Relaxed surfaces of ZnGeO3 (R-3)

Miller indices refer to the conventional cell with roughly a = 5.0 Å, c = 14.1 Å. A slab's termination, or an adsorbate's site, needn't be the most stable one. Unless it was free, the lattice is the bulk crystal's, which may come from another functional.

A (0001) slab (4 Ge, 12 O and 4 Zn atoms), relaxed in r2SCAN:
20
Lattice="4.9662 0 0 -2.4831 4.3009 0 0 0 22.2294" pbc="T T F"
Zn 0 0 7.455
O 3.11 0.025 7.732
O 0.95 1.594 7.732
O 3.389 2.681 7.732
Ge 0 2.867 8.688
Ge 2.483 1.434 8.847
O -0.868 1.597 9.842
O 1.534 2.751 9.842
O -0.666 4.254 9.842
Zn 0 0 10.675
Zn 0 2.867 11.554
O 3.432 0.116 12.388
O 0.868 1.27 12.388
O 3.149 2.914 12.388
Ge 2.483 1.434 13.383
Ge 0 0 13.542
O 1.577 0.186 14.498
O 4.016 1.273 14.498
O 1.856 2.842 14.498
Zn 0 2.867 14.774

A (0001) slab with H2O added as an adsorbate (4 Ge, 2 H, 13 O and 4 Zn atoms), relaxed in r2SCAN with the first 11 atoms held:
23
Lattice="4.9662 0 0 -2.4831 4.3009 0 0 0 22.2294" pbc="T T F"
Zn 0 0 6.205
O 3.11 0.025 6.482
O 0.95 1.594 6.482
O 3.389 2.681 6.482
Ge 0 2.867 7.438
Ge 2.483 1.434 7.597
O -0.868 1.597 8.592
O 1.534 2.751 8.592
O -0.666 4.254 8.592
Zn 0 0 9.425
Zn 0 2.867 10.304
O 3.452 0.107 11.125
O 0.885 1.277 11.126
O 3.145 2.913 11.143
Ge 2.501 1.426 12.116
Ge 0.018 0.008 12.279
O 1.605 0.195 13.22
O 4.04 1.278 13.217
O 1.89 2.85 13.308
Zn 0.025 2.868 13.712
H 2.981 2.748 14.887
O -1.209 2.886 15.48
H -1.283 3.814 15.732

A (0001) slab with NH3 added as an adsorbate (4 Ge, 3 H, 1 N, 12 O and 4 Zn atoms), relaxed in r2SCAN with the first 11 atoms held:
24
Lattice="4.9662 0 0 -2.4831 4.3009 0 0 0 22.2294" pbc="T T F"
Zn 0 0 6.205
O 3.11 0.025 6.482
O 0.95 1.594 6.482
O 3.389 2.681 6.482
Ge 0 2.867 7.438
Ge 2.483 1.434 7.597
O -0.868 1.597 8.592
O 1.534 2.751 8.592
O -0.666 4.254 8.592
Zn 0 0 9.425
Zn 0 2.867 10.304
O 3.447 0.109 11.126
O 0.882 1.275 11.127
O 3.146 2.912 11.143
Ge 2.497 1.427 12.121
Ge 0.015 0.006 12.277
O 1.597 0.195 13.229
O 4.035 1.273 13.226
O 1.885 2.851 13.295
Zn 0.03 2.872 13.721
H 3.033 2.819 15
N -1.068 2.864 15.553
H -1.082 3.709 16.107
H -1.029 2.053 16.157
